Relaxed structures from a DFT study of In on Si's site at the single Shockley stacking fault (4,2) on (0001) in SiC (P63mc)

They can include metastable forms and reference structures, such as a clean host or a free molecule. Learned potentials proposed many of the starting structures, and made any amorphous part.

A guest at one site (C144InSi143, charge -1), relaxed in r2SCAN:
288
Lattice="9.2357 -5.3322 0 0 10.6644 0 -1.5393 -0.8887 30.214" pbc="T T T"
Si 4.618 -2.667 0.005
Si 7.696 -2.666 0.004
Si 0.001 -0.001 0.004
Si 3.079 -0.001 0.004
Si 6.157 0 0.005
Si 1.54 2.665 0.004
Si 4.619 2.666 0.004
Si 7.698 2.666 0.005
Si 0 5.331 0.005
Si 3.08 5.331 0.005
Si 6.158 5.332 0.005
Si 1.54 7.997 0.004
C 4.618 -2.667 1.9
C 7.697 -2.667 1.9
C 0.001 -0.001 1.9
C 3.079 -0.001 1.9
C 6.157 0 1.9
C 1.54 2.665 1.9
C 4.619 2.666 1.9
C 7.698 2.666 1.9
C 0.001 5.331 1.9
C 3.079 5.331 1.9
C 6.158 5.332 1.9
C 1.54 7.997 1.9
Si 6.158 -3.555 2.522
Si 1.54 -0.889 2.521
Si 4.618 -0.889 2.522
Si 7.697 -0.889 2.522
Si 0.001 1.777 2.521
Si 3.079 1.777 2.521
Si 6.158 1.777 2.522
Si 1.54 4.443 2.522
Si 4.619 4.443 2.522
Si 7.697 4.443 2.522
Si 0.001 7.109 2.522
Si 3.079 7.109 2.522
C 6.158 -3.555 4.409
C 1.54 -0.889 4.409
C 4.618 -0.889 4.409
C 7.697 -0.889 4.409
C 0.001 1.777 4.409
C 3.079 1.777 4.409
C 6.158 1.777 4.409
C 1.54 4.443 4.409
C 4.619 4.443 4.409
C 7.697 4.443 4.409
C 0.001 7.109 4.409
C 3.079 7.109 4.409
Si 7.697 -4.444 5.035
Si 3.079 -1.778 5.035
Si 6.158 -1.778 5.035
Si 1.54 0.888 5.035
Si 4.618 0.888 5.035
Si 7.697 0.888 5.035
Si 0.001 3.554 5.035
Si 3.079 3.554 5.035
Si 6.158 3.554 5.035
Si 1.54 6.22 5.035
Si 4.618 6.22 5.035
Si 0.001 8.887 5.035
C 7.697 -4.444 6.92
C 3.079 -1.778 6.92
C 6.158 -1.778 6.92
C 1.54 0.888 6.92
C 4.618 0.888 6.92
C 7.697 0.888 6.92
C 0 3.554 6.92
C 3.079 3.554 6.92
C 6.158 3.554 6.92
C 1.54 6.22 6.92
C 4.618 6.22 6.92
C 0 8.887 6.92
Si 4.618 -2.667 7.553
Si 7.697 -2.667 7.553
Si 0 0 7.553
Si 3.079 -0.001 7.553
Si 6.157 0 7.553
Si 1.54 2.665 7.553
Si 4.618 2.666 7.553
Si 7.697 2.666 7.553
Si 0 5.332 7.553
Si 3.079 5.332 7.553
Si 6.158 5.332 7.553
Si 1.54 7.998 7.553
C 4.618 -2.666 9.442
C 7.697 -2.667 9.442
C 0 0 9.442
C 3.078 -0.001 9.442
C 6.157 0 9.441
C 1.539 2.665 9.442
C 4.618 2.666 9.442
C 7.697 2.666 9.442
C 0 5.332 9.442
C 3.079 5.332 9.441
C 6.158 5.332 9.442
C 1.539 7.998 9.442
Si 7.697 -4.444 10.071
Si 3.078 -1.778 10.071
Si 6.158 -1.778 10.069
Si 1.539 0.888 10.071
Si 4.618 0.888 10.069
Si 7.697 0.889 10.069
Si 0 3.554 10.071
Si 3.078 3.554 10.069
Si 6.158 3.555 10.071
Si 1.54 6.221 10.069
Si 4.618 6.22 10.069
Si 0 8.887 10.071
C 7.697 -4.444 11.953
C 3.078 -1.778 11.952
C 6.158 -1.778 11.95
C 1.539 0.888 11.953
C 4.617 0.887 11.95
C 7.696 0.889 11.95
C 0 3.554 11.952
C 3.078 3.554 11.95
C 6.158 3.555 11.952
C 1.54 6.222 11.95
C 4.619 6.22 11.95
C 0 8.887 11.953
Si 6.157 -3.555 12.584
Si 1.539 -0.889 12.587
Si 4.62 -0.891 12.582
Si 7.697 -0.887 12.582
Si 0 1.776 12.587
Si 3.079 1.777 12.584
Si 6.155 1.776 12.582
Si 1.539 4.445 12.582
Si 4.617 4.442 12.582
Si 7.698 4.444 12.587
Si 0 7.109 12.584
Si 3.081 7.109 12.582
C 6.158 -3.556 14.464
C 1.539 -0.889 14.468
C 4.622 -0.892 14.461
C 7.697 -0.885 14.461
C 0 1.777 14.468
C 3.078 1.777 14.464
C 6.153 1.775 14.461
C 1.539 4.448 14.461
C 4.615 4.44 14.461
C 7.697 4.443 14.468
C 0 7.11 14.464
C 3.083 7.107 14.461
Si 4.62 -2.668 15.099
Si 7.697 -2.66 15.093
Si 0 0 15.115
Si 3.084 -0.004 15.093
Si 6.157 0 15.097
Si 1.539 2.672 15.093
Si 4.616 2.664 15.099
Si 7.691 2.663 15.093
Si 0 5.334 15.099
Si 3.079 5.332 15.097
Si 6.152 5.328 15.093
Si 1.545 7.995 15.093
C 4.62 -2.667 16.983
C 7.695 -2.652 16.964
C 0 0 17.004
C 3.092 -0.006 16.964
C 6.157 -0.001 16.977
C 1.542 2.68 16.964
C 4.617 2.665 16.983
C 7.685 2.657 16.964
C 0 5.333 16.983
C 3.079 5.332 16.977
C 6.144 5.326 16.964
C 1.551 7.989 16.964
Si 7.665 -4.426 17.606
Si 3.077 -1.777 17.615
Si 6.155 -1.773 17.621
Si 1.571 0.906 17.606
Si 4.623 0.888 17.621
Si 7.694 0.884 17.621
Si 0 3.552 17.615
Si 3.081 3.559 17.621
Si 6.159 3.555 17.615
Si 1.543 6.216 17.621
Si 4.613 6.22 17.621
Si 0 8.85 17.606
C 7.503 -4.332 19.432
C 1.734 1 19.432
C 0 8.662 19.432
C 3.071 -1.773 19.509
C 6.133 -1.75 19.515
C 4.655 0.896 19.515
C 7.685 0.853 19.515
C 0 3.545 19.509
C 3.104 3.582 19.515
C 6.166 3.559 19.509
C 1.551 6.185 19.515
C 4.582 6.228 19.515
Si 4.609 -2.661 20.134
Si 7.665 -2.649 20.125
Si 3.11 0.018 20.126
Si 6.158 -0.001 20.141
Si 7.697 2.629 20.125
Si 1.572 2.683 20.125
Si 4.628 2.671 20.134
Si 0 5.321 20.134
Si 3.079 5.332 20.141
Si 6.126 5.35 20.125
Si 1.539 7.961 20.125
In 0 -0.001 20.154
C 4.617 -2.666 22.031
C 7.697 -2.668 22.031
C 3.078 0 22.031
C 6.158 -0.001 22.035
C 1.539 2.664 22.031
C 4.62 2.666 22.031
C 7.698 2.666 22.031
C 0 5.33 22.031
C 3.079 5.331 22.035
C 6.159 5.332 22.031
C 1.539 7.998 22.031
C 0 -0.001 22.281
Si 6.159 -3.557 22.659
Si 1.545 -0.892 22.703
Si 4.616 -0.888 22.659
Si 7.696 -0.892 22.659
Si 0.001 1.783 22.703
Si 3.077 1.776 22.659
Si 6.16 1.778 22.659
Si 1.54 4.44 22.659
Si 4.62 4.445 22.659
Si 7.692 4.44 22.703
Si 0 7.111 22.659
Si 3.076 7.11 22.659
C 6.16 -3.557 24.565
C 1.561 -0.902 24.599
C 4.621 -0.89 24.562
C 7.696 -0.887 24.562
C 0.001 1.801 24.599
C 3.077 1.775 24.565
C 6.155 1.775 24.562
C 1.54 4.446 24.562
C 4.616 4.442 24.562
C 7.676 4.43 24.599
C 0.001 7.111 24.565
C 3.081 7.107 24.562
Si 4.62 -2.668 25.18
Si 7.695 -2.66 25.194
Si 0.001 -0.001 25.177
Si 3.086 -0.003 25.194
Si 6.158 -0.001 25.18
Si 1.541 2.672 25.194
Si 4.617 2.664 25.18
Si 7.692 2.661 25.194
Si 0.001 5.333 25.18
Si 3.079 5.331 25.18
Si 6.151 5.33 25.194
Si 1.545 7.993 25.194
C 4.617 -2.666 27.077
C 7.692 -2.664 27.085
C 0.001 -0.001 27.079
C 3.084 0.002 27.085
C 6.158 -0.001 27.076
C 1.545 2.668 27.085
C 4.62 2.666 27.077
C 7.697 2.66 27.085
C 0.001 5.33 27.077
C 3.079 5.331 27.076
C 6.153 5.334 27.085
C 1.54 7.992 27.085
Si 7.697 -4.444 27.7
Si 3.079 -1.778 27.7
Si 6.155 -1.777 27.701
Si 1.54 0.888 27.7
Si 4.621 0.89 27.701
Si 7.697 0.885 27.701
Si 0.001 3.554 27.7
Si 3.082 3.555 27.701
Si 6.158 3.554 27.7
Si 1.54 6.217 27.701
Si 4.616 6.222 27.701
Si 0.001 8.886 27.7
C 7.697 -4.444 29.592
C 3.079 -1.778 29.592
C 6.156 -1.777 29.593
C 1.54 0.888 29.592
C 4.62 0.889 29.593
C 7.697 0.886 29.593
C 0.001 3.554 29.592
C 3.081 3.555 29.593
C 6.158 3.554 29.592
C 1.54 6.218 29.593
C 4.617 6.221 29.593
C 0.001 8.886 29.592

A guest at one site (C144InSi143, charge -1), relaxed in r2SCAN:
288
Lattice="9.2357 -5.3322 0 0 10.6644 0 -1.5393 -0.8887 30.214" pbc="T T T"
Si 7.691 -2.667 -0.001
Si 9.234 0.005 -0.001
Si 7.702 2.665 -0.001
Si 6.159 5.337 -0.001
Si 1.536 7.994 -0.001
Si 4.621 7.994 -0.001
C 3.079 -0.224 1.809
C 1.345 2.778 1.809
C 4.812 2.778 1.809
C 4.63 -2.701 1.892
C 7.66 -2.659 1.892
C 0.008 0.004 1.886
C 6.149 0.004 1.886
C 7.733 2.673 1.892
C 3.079 5.323 1.886
C -0.024 5.36 1.892
C 6.182 5.36 1.892
C 1.528 7.963 1.892
Si 6.157 -3.555 2.519
Si 1.54 -0.925 2.503
Si 4.618 -0.925 2.503
Si 7.687 -0.883 2.511
Si -0.031 1.796 2.503
In 3.079 1.777 2.533
Si 6.188 1.796 2.503
Si 7.706 4.449 2.511
Si 1.508 4.461 2.503
Si 4.649 4.461 2.503
Si 0 7.109 2.519
Si 3.079 7.099 2.511
C 6.157 -3.555 4.415
C 1.54 -0.888 4.409
C 4.618 -0.888 4.409
C 7.695 -0.888 4.408
C 0.001 1.777 4.409
C 6.156 1.777 4.409
C 1.54 4.443 4.409
C 4.617 4.443 4.409
C 7.698 4.444 4.408
C 0 7.109 4.415
C 3.079 7.108 4.408
C 3.079 1.777 4.659
Si 7.699 -4.443 5.033
Si 3.079 -1.775 5.03
Si 6.155 -1.776 5.033
Si 7.694 0.889 5.033
Si 0.002 3.554 5.03
Si 6.155 3.554 5.03
Si 1.54 6.218 5.033
Si 4.617 6.218 5.033
Si 0.002 8.889 5.033
Si 1.536 0.886 5.077
Si 4.622 0.886 5.077
Si 3.079 3.559 5.077
C 7.695 -4.446 6.931
C 3.079 -1.776 6.929
C 6.16 -1.778 6.931
C 7.698 0.886 6.931
C 0.001 3.554 6.929
C 6.156 3.554 6.929
C 1.541 6.224 6.931
C 4.616 6.224 6.931
C -0.003 8.887 6.931
C 1.519 0.877 6.968
C 4.638 0.877 6.968
C 3.079 3.578 6.968
Si 4.619 -2.664 7.555
Si 7.698 -2.669 7.555
Si -0.009 -0.006 7.574
Si 3.079 0 7.566
Si 6.166 -0.006 7.574
Si 1.539 2.666 7.566
Si 4.618 2.666 7.566
Si 7.695 2.664 7.555
Si 0.003 5.332 7.555
Si 3.079 5.343 7.574
Si 6.154 5.332 7.555
Si 1.538 8 7.555
C 4.619 -2.664 9.456
C 7.697 -2.668 9.456
C -0.008 -0.004 9.469
C 3.078 -0.001 9.464
C 6.164 -0.004 9.469
C 1.538 2.666 9.464
C 4.619 2.666 9.464
C 7.695 2.664 9.456
C 0.002 5.332 9.456
C 3.078 5.34 9.469
C 6.155 5.332 9.456
C 1.538 8 9.456
Si 7.693 -4.445 10.079
Si 3.078 -1.778 10.077
Si 6.159 -1.78 10.079
Si 1.537 0.887 10.078
Si 4.62 0.887 10.078
Si 7.699 0.887 10.079
Si 0 3.555 10.077
Si 3.078 3.557 10.078
Si 6.157 3.555 10.077
Si 1.538 6.224 10.079
Si 4.618 6.224 10.079
Si -0.003 8.885 10.079
C 7.695 -4.443 11.971
C 3.078 -1.779 11.969
C 6.157 -1.779 11.971
C 1.538 0.888 11.97
C 4.618 0.888 11.97
C 7.698 0.889 11.971
C -0.001 3.555 11.969
C 3.078 3.555 11.97
C 6.158 3.555 11.969
C 1.538 6.222 11.971
C 4.619 6.222 11.971
C -0.001 8.885 11.971
Si 6.157 -3.555 12.595
Si 1.539 -0.889 12.592
Si 4.618 -0.889 12.592
Si 7.696 -0.889 12.592
Si -0.001 1.777 12.592
Si 3.078 1.777 12.591
Si 6.157 1.777 12.592
Si 1.539 4.444 12.592
Si 4.618 4.444 12.592
Si 7.696 4.443 12.592
Si 0 7.109 12.595
Si 3.078 7.109 12.592
C 6.157 -3.555 14.484
C 1.539 -0.889 14.482
C 4.617 -0.889 14.482
C 7.696 -0.889 14.483
C 0 1.777 14.482
C 3.078 1.777 14.482
C 6.157 1.777 14.482
C 1.539 4.443 14.482
C 4.618 4.443 14.482
C 7.696 4.443 14.483
C 0 7.109 14.484
C 3.078 7.109 14.483
Si 4.617 -2.666 15.106
Si 7.696 -2.666 15.106
Si 0 0 15.106
Si 3.078 0 15.105
Si 6.157 0 15.106
Si 1.539 2.666 15.105
Si 4.618 2.666 15.105
Si 7.696 2.666 15.106
Si 0 5.332 15.106
Si 3.078 5.332 15.106
Si 6.157 5.332 15.106
Si 1.539 7.998 15.106
C 4.617 -2.666 16.993
C 7.696 -2.666 16.993
C 0 0 16.993
C 3.078 0 16.993
C 6.157 0 16.993
C 1.539 2.666 16.993
C 4.617 2.666 16.993
C 7.696 2.666 16.993
C 0 5.332 16.993
C 3.078 5.332 16.993
C 6.157 5.332 16.993
C 1.539 7.998 16.993
Si 7.696 -4.444 17.624
Si 3.078 -1.778 17.624
Si 6.157 -1.778 17.624
Si 1.539 0.888 17.624
Si 4.617 0.888 17.624
Si 7.696 0.888 17.624
Si 0 3.554 17.624
Si 3.078 3.554 17.624
Si 6.157 3.554 17.624
Si 1.539 6.221 17.624
Si 4.617 6.221 17.624
Si 0 8.887 17.624
C 7.696 -4.444 19.515
C 3.078 -1.777 19.515
C 6.157 -1.778 19.515
C 1.539 0.888 19.515
C 4.618 0.888 19.515
C 7.696 0.888 19.515
C 0 3.554 19.515
C 3.078 3.554 19.515
C 6.157 3.554 19.515
C 1.539 6.221 19.515
C 4.618 6.221 19.515
C 0 8.887 19.515
Si 4.618 -2.666 20.14
Si 7.696 -2.667 20.14
Si 0 0 20.141
Si 3.078 0 20.141
Si 6.157 0 20.14
Si 1.539 2.666 20.141
Si 4.617 2.666 20.14
Si 7.696 2.666 20.14
Si 0 5.332 20.14
Si 3.078 5.332 20.14
Si 6.157 5.332 20.14
Si 1.539 7.998 20.14
C 4.618 -2.666 22.023
C 7.697 -2.667 22.023
C 0 0 22.024
C 3.078 0 22.023
C 6.157 -0.001 22.023
C 1.539 2.666 22.023
C 4.617 2.666 22.023
C 7.696 2.666 22.023
C 0 5.332 22.023
C 3.078 5.332 22.023
C 6.157 5.332 22.023
C 1.539 7.999 22.023
Si 6.157 -3.555 22.657
Si 1.539 -0.889 22.659
Si 4.618 -0.889 22.659
Si 7.697 -0.889 22.657
Si 0 1.777 22.659
Si 3.078 1.777 22.659
Si 6.157 1.777 22.657
Si 1.539 4.443 22.659
Si 4.617 4.443 22.657
Si 7.697 4.443 22.659
Si 0 7.11 22.657
Si 3.079 7.11 22.657
C 6.158 -3.556 24.544
C 1.539 -0.889 24.547
C 4.618 -0.889 24.546
C 7.698 -0.889 24.544
C 0 1.777 24.547
C 3.078 1.777 24.547
C 6.156 1.776 24.544
C 1.539 4.443 24.546
C 4.617 4.443 24.544
C 7.697 4.443 24.546
C 0 7.111 24.544
C 3.079 7.111 24.544
Si 4.62 -2.667 25.174
Si 7.697 -2.666 25.176
Si 0.001 0 25.179
Si 3.078 0 25.179
Si 6.159 -0.002 25.174
Si 1.539 2.665 25.179
Si 4.618 2.666 25.176
Si 7.694 2.665 25.174
Si 0 5.334 25.174
Si 3.078 5.334 25.174
Si 6.156 5.331 25.174
Si 1.539 7.998 25.176
C 4.622 -2.668 27.052
C 7.697 -2.667 27.055
C 0 0 27.059
C 3.079 0 27.059
C 6.161 -0.003 27.052
C 1.539 2.666 27.059
C 4.617 2.666 27.055
C 7.692 2.664 27.052
C 0.001 5.337 27.052
C 3.078 5.337 27.052
C 6.154 5.329 27.052
C 1.539 7.999 27.055
Si 7.691 -4.447 27.685
Si 3.084 -1.781 27.685
Si 6.159 -1.779 27.691
Si 1.539 0.889 27.707
Si 4.623 0.885 27.685
Si 7.697 0.889 27.688
Si 0 3.561 27.685
Si 3.078 3.561 27.685
Si 6.155 3.553 27.691
Si 1.539 6.223 27.691
Si 4.618 6.221 27.688
Si -0.005 8.884 27.685
C 7.683 -4.449 29.556
C 3.09 -1.787 29.556
C 6.159 -1.778 29.574
C 1.539 0.889 29.595
C 4.632 0.883 29.556
C 7.697 0.889 29.568
C -0.002 3.569 29.556
C 3.081 3.569 29.556
C 6.156 3.554 29.574
C 1.54 6.223 29.574
C 4.618 6.221 29.568
C -0.011 8.878 29.556
Si -1.537 -0.888 30.206
Si 1.539 -0.925 30.197
Si 4.616 -0.888 30.206
Si -0.031 1.795 30.197
Si 3.11 1.795 30.197
Si 1.539 4.441 30.206

A guest at one site (C144InSi143, charge -1), relaxed in r2SCAN:
288
Lattice="9.2357 -5.3322 0 0 10.6644 0 -1.5393 -0.8887 30.214" pbc="T T T"
In 0 0.001 0.005
C 4.621 -2.667 1.895
C 7.702 -2.664 1.895
C 3.077 -0.005 1.895
C 6.157 0 1.898
C 1.534 2.668 1.895
C 4.615 2.665 1.895
C 7.693 2.671 1.895
C 0 5.336 1.895
C 3.079 5.333 1.898
C 6.159 5.327 1.895
C 1.544 8.003 1.895
C 0 0 2.136
Si 6.164 -3.558 2.51
Si 4.617 -0.89 2.517
Si 7.699 -0.888 2.517
Si 3.073 1.774 2.51
Si 6.157 1.78 2.517
Si 1.538 4.444 2.517
Si 4.619 4.442 2.517
Si 0 7.117 2.51
Si 3.08 7.112 2.517
Si 1.543 -0.89 2.563
Si 0 1.782 2.563
Si 7.694 4.442 2.563
C 6.16 -3.556 4.411
C 4.621 -0.891 4.415
C 7.698 -0.885 4.415
C 3.076 1.776 4.411
C 6.154 1.777 4.415
C 1.538 4.448 4.415
C 4.616 4.441 4.415
C 0 7.114 4.411
C 3.083 7.11 4.415
C 1.559 -0.9 4.454
C 0 1.8 4.454
C 7.677 4.433 4.454
Si 7.697 -4.443 5.047
Si 6.161 -1.778 5.033
Si 1.54 0.889 5.047
Si 4.616 0.887 5.033
Si 7.696 0.893 5.033
Si 3.076 3.554 5.033
Si 1.54 6.225 5.033
Si 4.621 6.219 5.033
Si 0 8.888 5.047
Si 3.088 -1.782 5.052
Si 6.148 3.55 5.053
Si 0 3.566 5.053
C 7.695 -4.442 6.94
C 3.087 -1.781 6.943
C 6.159 -1.778 6.93
C 1.541 0.89 6.94
C 4.617 0.888 6.93
C 7.696 0.891 6.93
C 0 3.564 6.943
C 3.077 3.555 6.93
C 6.15 3.551 6.943
C 1.54 6.223 6.93
C 4.62 6.22 6.93
C 0 8.886 6.94
Si 4.623 -2.668 7.561
Si 7.698 -2.664 7.561
Si 0 0.001 7.561
Si 3.08 -0.001 7.561
Si 6.157 0 7.555
Si 1.539 2.669 7.561
Si 4.614 2.664 7.561
Si 7.695 2.666 7.561
Si 0 5.338 7.561
Si 3.079 5.333 7.555
Si 6.156 5.331 7.561
Si 1.542 7.999 7.561
C 4.621 -2.667 9.458
C 7.697 -2.665 9.457
C 0 0.001 9.458
C 3.08 0 9.457
C 6.157 0.001 9.454
C 1.539 2.668 9.457
C 4.615 2.665 9.458
C 7.696 2.666 9.457
C 0 5.336 9.458
C 3.079 5.333 9.454
C 6.157 5.332 9.457
C 1.541 7.999 9.457
Si 7.696 -4.443 10.076
Si 3.08 -1.778 10.076
Si 6.158 -1.777 10.077
Si 1.54 0.889 10.076
Si 4.618 0.888 10.077
Si 7.696 0.89 10.077
Si 0 3.557 10.076
Si 3.078 3.556 10.077
Si 6.156 3.554 10.076
Si 1.54 6.222 10.077
Si 4.618 6.221 10.077
Si 0 8.887 10.076
C 7.697 -4.443 11.966
C 3.079 -1.777 11.966
C 6.158 -1.776 11.966
C 1.54 0.889 11.966
C 4.619 0.889 11.966
C 7.696 0.889 11.966
C 0 3.556 11.966
C 3.079 3.556 11.966
C 6.157 3.555 11.966
C 1.54 6.221 11.966
C 4.618 6.221 11.966
C 0 8.887 11.966
Si 6.157 -3.554 12.59
Si 1.54 -0.888 12.59
Si 4.618 -0.888 12.591
Si 7.697 -0.888 12.591
Si 0 1.778 12.59
Si 3.079 1.778 12.59
Si 6.157 1.778 12.591
Si 1.54 4.444 12.591
Si 4.618 4.444 12.591
Si 7.697 4.444 12.59
Si 0 7.11 12.59
Si 3.079 7.11 12.591
C 6.157 -3.554 14.478
C 1.54 -0.888 14.478
C 4.618 -0.888 14.479
C 7.697 -0.888 14.479
C 0 1.778 14.478
C 3.079 1.778 14.478
C 6.158 1.778 14.479
C 1.54 4.444 14.479
C 4.618 4.444 14.479
C 7.697 4.444 14.478
C 0 7.11 14.478
C 3.079 7.11 14.479
Si 4.618 -2.666 15.104
Si 7.697 -2.666 15.104
Si 0 0 15.104
Si 3.079 0 15.104
Si 6.158 0.001 15.104
Si 1.54 2.667 15.104
Si 4.618 2.667 15.104
Si 7.697 2.667 15.104
Si 0 5.333 15.104
Si 3.079 5.333 15.104
Si 6.158 5.333 15.104
Si 1.54 7.999 15.104
C 4.618 -2.666 16.989
C 7.697 -2.666 16.989
C 0 0 16.989
C 3.079 0 16.989
C 6.158 0.001 16.989
C 1.54 2.666 16.989
C 4.618 2.667 16.989
C 7.697 2.667 16.989
C 0 5.333 16.989
C 3.079 5.333 16.989
C 6.158 5.333 16.989
C 1.54 7.999 16.989
Si 7.697 -4.443 17.622
Si 3.079 -1.777 17.622
Si 6.158 -1.777 17.622
Si 1.54 0.889 17.622
Si 4.618 0.889 17.622
Si 7.697 0.889 17.622
Si 0 3.555 17.622
Si 3.079 3.555 17.622
Si 6.157 3.555 17.622
Si 1.54 6.221 17.622
Si 4.618 6.221 17.622
Si 0.001 8.887 17.622
C 7.697 -4.443 19.512
C 3.079 -1.777 19.511
C 6.158 -1.777 19.511
C 1.54 0.889 19.511
C 4.618 0.889 19.511
C 7.697 0.889 19.512
C 0 3.556 19.511
C 3.079 3.555 19.511
C 6.157 3.555 19.512
C 1.54 6.221 19.511
C 4.618 6.221 19.511
C 0.001 8.887 19.512
Si 4.619 -2.665 20.139
Si 7.697 -2.665 20.14
Si 0 0 20.14
Si 3.079 0 20.139
Si 6.157 0.001 20.139
Si 1.539 2.667 20.139
Si 4.618 2.666 20.14
Si 7.697 2.667 20.14
Si 0.001 5.333 20.139
Si 3.079 5.332 20.139
Si 6.158 5.333 20.14
Si 1.54 7.999 20.14
C 4.62 -2.665 22.019
C 7.697 -2.664 22.021
C 0 0 22.021
C 3.079 -0.001 22.019
C 6.156 0.001 22.019
C 1.538 2.667 22.019
C 4.617 2.666 22.021
C 7.697 2.667 22.021
C 0.002 5.334 22.019
C 3.079 5.331 22.019
C 6.158 5.332 22.021
C 1.541 7.998 22.021
Si 6.158 -3.554 22.658
Si 1.54 -0.888 22.658
Si 4.618 -0.888 22.659
Si 7.697 -0.884 22.654
Si 0 1.778 22.658
Si 3.075 1.776 22.654
Si 6.158 1.778 22.658
Si 1.54 4.444 22.659
Si 4.619 4.444 22.658
Si 7.697 4.444 22.66
Si 0.001 7.11 22.658
Si 3.083 7.108 22.654
C 6.16 -3.554 24.543
C 1.539 -0.89 24.543
C 4.618 -0.888 24.547
C 7.697 -0.878 24.536
C -0.002 1.778 24.543
C 3.07 1.773 24.536
C 6.156 1.78 24.543
C 1.54 4.444 24.547
C 4.619 4.442 24.543
C 7.697 4.444 24.546
C 0.002 7.112 24.543
C 3.088 7.105 24.536
Si 4.622 -2.668 25.178
Si 7.697 -2.653 25.164
Si 0 0 25.181
Si 3.075 -0.002 25.178
Si 6.157 0.005 25.178
Si 1.536 2.664 25.177
Si 4.607 2.66 25.164
Si 7.697 2.668 25.181
Si 0.001 5.337 25.178
Si 3.083 5.33 25.178
Si 6.158 5.332 25.181
Si 1.551 7.992 25.164
C 7.697 -2.638 27.028
C 4.595 2.653 27.028
C 1.563 7.985 27.028
C 4.626 -2.668 27.06
C -0.002 -0.001 27.061
C 3.073 -0.005 27.06
C 6.155 0.009 27.06
C 1.532 2.664 27.06
C 7.697 2.669 27.061
C 0.003 5.341 27.06
C 3.085 5.327 27.06
C 6.16 5.331 27.061
Si 7.697 -4.407 27.678
Si 3.086 -1.785 27.691
Si 6.161 -1.767 27.691
Si 1.532 0.885 27.697
Si 4.608 0.887 27.691
Si 7.697 0.898 27.697
Si 3.072 3.547 27.691
Si 6.126 3.537 27.678
Si -0.003 3.565 27.691
Si 1.55 6.219 27.691
Si 4.626 6.217 27.697
Si 0.032 8.869 27.678
C 7.697 -4.223 29.5
C 5.967 3.445 29.5
C 0.191 8.777 29.5
C 3.116 -1.789 29.579
C 6.149 -1.739 29.579
C 1.529 0.883 29.583
C 4.59 0.863 29.579
C 7.697 0.902 29.583
C 3.042 3.543 29.579
C 0.009 3.593 29.579
C 1.568 6.195 29.579
C 4.629 6.215 29.583
Si 3.092 -3.562 30.208
Si 6.163 -3.515 30.199
Si 1.571 -0.913 30.199
Si 4.618 -0.888 30.209
Si -0.006 1.817 30.199
Si 3.066 1.77 30.208
Si 6.12 1.763 30.199
Si 1.54 4.444 30.209
Si 4.587 4.419 30.199
Si -1.539 4.459 30.208
Si 0.037 7.096 30.199
